Relaxed point defects in ScSi3 (Cmcm)

Each is one defect in a periodic cell, named by the atoms that it adds and removes. Nearby atoms may have rearranged, and its site needn't be the most stable one. Unless it was free, the lattice is the bulk crystal's, which may come from another functional.

One interstitial F atom (FSc18Si54), relaxed in r2SCAN with the lattice free:
73
Lattice="-0.0003 -0.0008 -11.1183 -5.6041 9.695 0.0005 0.0451 19.417 0.0013" pbc="T T T"
Si -3.667 13.438 -10.566
Si -5.436 23.103 -10.395
Si -1.868 3.672 -10.284
Si -1.84 6.05 -10.215
Si -3.7 8.918 -10.249
Sc -5.592 11.267 -10.196
Sc -1.841 11.265 -10.208
Si -3.681 15.771 -10.174
Si -5.568 18.715 -10.195
Si -1.807 18.676 -10.196
Sc -3.675 20.999 -10.19
Si -5.502 25.474 -10.221
Si -1.779 15.827 -8.364
Si -0.403 3.738 -8.346
Sc -1.818 8.112 -8.346
Si -3.712 10.233 -8.345
Si 0.017 10.504 -8.345
Si -3.739 12.549 -8.345
F -1.596 14.18 -8.333
Si -5.539 15.749 -8.348
Sc -3.687 17.843 -8.343
Si -1.794 20.155 -8.345
Si -3.702 23.079 -8.345
Si -3.642 25.449 -8.346
Sc -5.533 27.51 -8.343
Si -1.841 6.052 -6.478
Sc -5.591 11.268 -6.495
Sc -1.841 11.265 -6.482
Si -3.69 15.773 -6.514
Si -5.569 18.716 -6.494
Si -1.808 18.68 -6.491
Sc -3.676 21 -6.499
Si -5.493 25.476 -6.467
Si -1.867 3.673 -6.407
Si -3.699 8.918 -6.441
Si -5.434 23.106 -6.291
Si -3.668 13.44 -6.125
Sc -1.811 8.131 -4.621
Si -3.702 10.468 -4.645
Si -5.595 13.384 -4.627
Si -1.741 13.389 -4.64
Si -5.558 15.762 -4.634
Si -1.801 15.772 -4.62
Sc -3.689 17.833 -4.644
Si -5.549 20.166 -4.637
Si -1.81 20.151 -4.643
Si -3.685 23.112 -4.603
Si -3.653 25.484 -4.636
Sc -5.542 27.544 -4.614
Si -1.857 3.668 -2.787
Si -1.804 6.044 -2.786
Si -3.694 9.002 -2.786
Sc -5.59 11.286 -2.786
Sc -1.811 11.305 -2.786
Si -3.701 13.366 -2.785
Si -3.665 15.741 -2.787
Si -5.545 18.697 -2.785
Si -1.818 18.686 -2.786
Sc -3.663 20.994 -2.785
Si -5.495 23.069 -2.785
Si -5.553 25.444 -2.786
Sc -1.812 8.131 -0.951
Si -1.801 15.772 -0.956
Si -3.688 23.112 -0.965
Sc -5.541 27.544 -0.957
Si -3.702 10.468 -0.927
Si -5.594 13.384 -0.944
Si -1.741 13.389 -0.932
Si -5.56 15.761 -0.947
Sc -3.689 17.832 -0.927
Si -1.81 20.147 -0.926
Si -5.549 20.165 -0.934
Si -3.651 25.484 -0.942
